Relaxed crystal structures

Cs3AuBr2 (Immm), relaxed in r2SCAN+rVV10:
{"group": "Immm", "cell": {"a": 5.077, "b": 7.194, "c": 15.308}, "sites": [["Cs", "2a", 0, 0, 0], ["Cs", "4i", 0, 0, 0.3339], ["Au", "2d", 0.5, 0, 0.5], ["Br", "4j", 0.5, 0, 0.167]]}

AuBr (I41/amd), relaxed in r2SCAN+rVV10:
{"group": "I4_1/amd", "origin": 2, "cell": {"a": 6.945, "c": 9.144}, "sites": [["Au", "8c", 0, 0, 0], ["Br", "8e", 0, 0.25, 0.1848]]}

Au3TeBr (R3m), relaxed in r2SCAN+rVV10:
{"group": "R3m", "cell": {"a": 6.643, "c": 10.654}, "sites": [["Au", "9b", 0.4857, 0.5143, 0.5], ["Te", "3a", 0, 0, 0.3048], ["Br", "3a", 0, 0, 0.6583]]}

Au3TeBr (P21/m), relaxed in r2SCAN+rVV10:
{"group": "P2_1/m", "cell": {"a": 4.741, "b": 5.685, "c": 10.184, "beta": 89.89}, "sites": [["Au", "2a", 0, 0, 0], ["Au", "4f", 0.0088, -0.0013, 0.2845], ["Te", "2e", 0.3658, 0.25, 0.1462], ["Br", "2e", 0.6788, 0.75, 0.4215]]}

Tl4AuBr3 (I-43m), relaxed in r2SCAN+rVV10:
{"group": "I-43m", "cell": {"a": 7.797}, "sites": [["Au", "2a", 0, 0, 0], ["Br", "6b", 0, 0.5, 0.5], ["Tl", "8c", 0.2216, 0.2216, 0.2216]]}

Au2IBr (Cmme), relaxed in r2SCAN+rVV10:
{"group": "Cmme", "cell": {"a": 5.901, "b": 6.001, "c": 13.363}, "sites": [["Au", "4c", 0, 0, 0], ["Au", "4f", 0.25, 0.25, 0.5], ["Br", "4g", 0, 0.25, 0.1472], ["I", "4g", 0, 0.25, 0.6633]]}

CsAu5Te3 (P21/m), relaxed in r2SCAN+rVV10:
{"group": "P2_1/m", "cell": {"a": 5.073, "b": 5.802, "c": 19.042, "beta": 90.43}, "sites": [["Au", "2a", 0, 0, 0], ["Au", "4f", 1.0029, 0.0037, 0.1493], ["Au", "4f", 0.901, 0.0028, 0.2981], ["Te", "2e", 0.3502, 0.25, 0.0742], ["Te", "2e", 0.6219, 0.75, 0.2066], ["Te", "2e", 0.0177, 0.25, 0.4095], ["Cs", "2e", 0.4749, 0.75, 0.4259]]}

AuBr (Cmme), relaxed in r2SCAN+rVV10:
{"group": "Cmme", "cell": {"a": 5.919, "b": 5.774, "c": 6.43}, "sites": [["Au", "4c", 0, 0, 0], ["Br", "4g", 0, 0.25, 0.314]]}

Au2IBr (P42cm), relaxed in r2SCAN+rVV10:
{"group": "P4_2cm", "cell": {"a": 4.204, "c": 13.369}, "sites": [["Au", "4d", 0.2513, 0.2513, 0], ["I", "2a", 0, 0, 0.1602], ["Br", "2b", 0.5, 0.5, 0.8491]]}

Au2IBr (P-421m), relaxed in r2SCAN+rVV10:
{"group": "P-42_1m", "cell": {"a": 4.205, "c": 13.34}, "sites": [["Au", "4e", 0.2497, 0.7497, 0.2654], ["I", "2c", 0, 0.5, 0.1039], ["Br", "2c", 0, 0.5, 0.5847]]}
